Relaxed structures: Al0.25Ga0.75N/In0.375Ga0.625N on ZnO(0001)

Each layer is strained to the substrate's lattice, and an alloy is one quasirandom cell.

A superlattice of the two layers (Al6Ga34In8N48), relaxed in r2SCAN:
96
Lattice="6.456 0 0 -3.228 5.5911 0 0 0 31.6933" pbc="T T T"
N 1.568 0.939 0.632
N 4.864 0.939 0.623
N 3.216 3.734 0.568
N -0.013 3.685 0.793
Ga 3.218 1.864 1.219
Al -0.013 1.844 1.27
Ga -1.643 4.659 1.285
Ga 1.619 4.661 1.279
N -0.011 1.884 3.175
N 3.221 1.863 3.176
N -1.601 4.635 3.238
N 1.583 4.637 3.228
Ga 1.605 0.932 3.814
Ga 4.834 0.929 3.821
Al -0.005 3.714 3.792
Ga 3.216 3.717 3.841
N 0.033 3.741 5.696
N 4.8 0.91 5.78
N 1.648 0.952 5.763
N 3.188 3.699 5.796
Ga -0.004 1.867 6.349
Ga -1.606 4.653 6.349
Al 1.602 4.653 6.345
Al 3.226 1.858 6.367
N 1.606 4.657 8.243
N -0.001 1.863 8.293
N 3.228 1.856 8.261
N -1.609 4.657 8.3
Ga 1.613 0.933 8.916
Ga 4.842 0.925 8.907
Ga 0.006 3.724 8.916
Ga 3.22 3.725 8.889
N 3.228 3.73 10.839
N 4.885 0.949 10.872
N 1.578 0.951 10.878
N 0.006 3.683 10.871
Al 0.003 1.867 11.488
Ga 3.233 1.867 11.457
Ga -1.611 4.653 11.471
Ga 1.618 4.655 11.477
N 0.006 1.909 13.403
N 3.237 1.875 13.397
N -1.578 4.633 13.426
N 1.593 4.635 13.43
Ga 1.636 0.928 14.007
Ga 4.835 0.928 14.016
Al 0.008 3.742 14.027
Ga 3.235 3.725 14.051
N 1.727 0.887 15.941
N 0.014 3.839 15.921
N 4.753 0.886 15.955
N 3.239 3.72 16.018
Ga -1.601 4.677 16.618
Ga 1.627 4.674 16.632
In 0.016 1.859 16.653
Ga 3.236 1.851 16.663
N -1.69 4.729 18.573
N 1.72 4.722 18.6
N 3.235 1.856 18.66
N 0.023 1.758 18.76
Ga 4.855 0.934 19.333
Ga 3.256 3.737 19.271
Ga 1.628 0.915 19.36
In 0.003 3.757 19.353
N 3.338 3.688 21.243
N 4.858 1.021 21.294
N 1.619 0.917 21.359
N -0.073 3.683 21.454
Ga 3.248 1.876 21.936
Ga -0.002 1.866 22.026
Ga -1.612 4.642 22.033
In 1.658 4.657 22.087
N 3.228 1.89 23.864
N -0.008 1.969 24.01
N -1.548 4.601 23.995
N 1.538 4.603 24.197
In 1.634 0.937 24.795
Ga -0.028 3.734 24.78
In 4.812 0.969 24.855
In 3.255 3.696 24.913
N -0.031 3.84 26.818
N 1.71 0.892 26.952
N 4.719 0.902 26.991
N 3.217 3.713 27.07
In -0.006 1.885 27.64
Ga -1.617 4.676 27.615
Ga 1.58 4.67 27.594
Ga 3.209 1.852 27.705
N -1.711 4.721 29.581
N 1.68 4.716 29.569
N 3.21 1.858 29.688
N -0.013 1.763 29.753
Ga 1.597 0.918 30.347
Ga 4.827 0.915 30.334
Ga 3.212 3.747 30.27
In -0.014 3.757 30.37

A superlattice of the two layers (Al7Ga33In8N48), relaxed in r2SCAN:
96
Lattice="6.456 0 0 -3.228 5.5911 0 0 0 31.6933" pbc="T T T"
N 3.222 1.862 0.533
N -0.016 1.883 0.593
N -1.604 4.629 0.604
N 1.576 4.632 0.759
Ga 1.609 0.927 1.2
Al -0.022 3.71 1.225
Ga 4.824 0.94 1.251
Ga 3.228 3.703 1.261
N 0.013 3.732 3.124
N 1.646 0.947 3.162
N 4.791 0.914 3.208
N 3.19 3.688 3.216
Al 1.594 4.647 3.75
Ga -0.007 1.86 3.769
Al 3.219 1.853 3.792
Ga -1.615 4.651 3.774
N -0.005 1.857 5.715
N 3.217 1.851 5.686
N -1.617 4.655 5.724
N 1.6 4.651 5.656
Ga 1.606 0.928 6.347
Ga 4.835 0.919 6.326
Ga 0 3.72 6.338
Ga 3.212 3.721 6.314
N 1.574 0.948 8.307
N 4.879 0.945 8.291
N 0 3.683 8.294
N 3.223 3.728 8.269
Al -0.004 1.864 8.905
Ga 3.23 1.861 8.886
Ga -1.613 4.651 8.906
Ga 1.61 4.655 8.906
N -0.001 1.908 10.813
N 3.235 1.867 10.828
N -1.576 4.636 10.868
N 1.582 4.64 10.862
Ga 1.618 0.94 11.443
Ga 4.844 0.936 11.458
Al 0.007 3.724 11.464
Ga 3.228 3.723 11.467
N 4.81 0.92 13.417
N 1.665 0.964 13.388
N 3.201 3.702 13.424
N 0.048 3.75 13.374
Ga 0.014 1.852 13.99
Al 3.236 1.866 14.017
Ga -1.615 4.676 13.984
Al 1.637 4.672 13.993
N 0.021 1.759 15.921
N 3.233 1.864 15.932
N -1.691 4.73 15.917
N 1.722 4.722 15.882
Ga 1.618 0.934 16.623
Ga 4.863 0.943 16.585
In 0.013 3.734 16.617
Ga 3.249 3.738 16.576
N 3.335 3.694 18.537
N 1.615 0.933 18.625
N 4.869 1.037 18.551
N -0.068 3.686 18.72
Ga 3.253 1.88 19.208
Ga 0 1.875 19.309
Ga -1.607 4.651 19.297
In 1.655 4.673 19.358
N 3.241 1.887 21.137
N -0.004 1.972 21.288
N -1.538 4.603 21.262
N 1.543 4.607 21.468
In 1.641 0.938 22.061
In 4.819 0.97 22.141
Ga -0.02 3.738 22.055
In 3.262 3.698 22.179
N -0.018 3.839 24.095
N 1.72 0.89 24.215
N 4.732 0.898 24.277
N 3.226 3.713 24.341
In 0.011 1.883 24.916
Ga -1.606 4.676 24.884
Ga 1.591 4.666 24.882
Ga 3.215 1.85 24.974
N -1.7 4.723 26.846
N 1.691 4.709 26.867
N 0.009 1.755 27.028
N 3.213 1.852 26.951
Ga 3.238 3.734 27.541
Ga 1.613 0.911 27.636
Ga 4.836 0.929 27.594
In -0.019 3.747 27.648
N 3.33 3.674 29.519
N 1.613 0.913 29.633
N 4.837 1.026 29.555
N -0.092 3.672 29.752
Ga 3.236 1.867 30.241
Ga -0.014 1.841 30.299
Ga -1.634 4.646 30.319
In 1.652 4.663 30.332
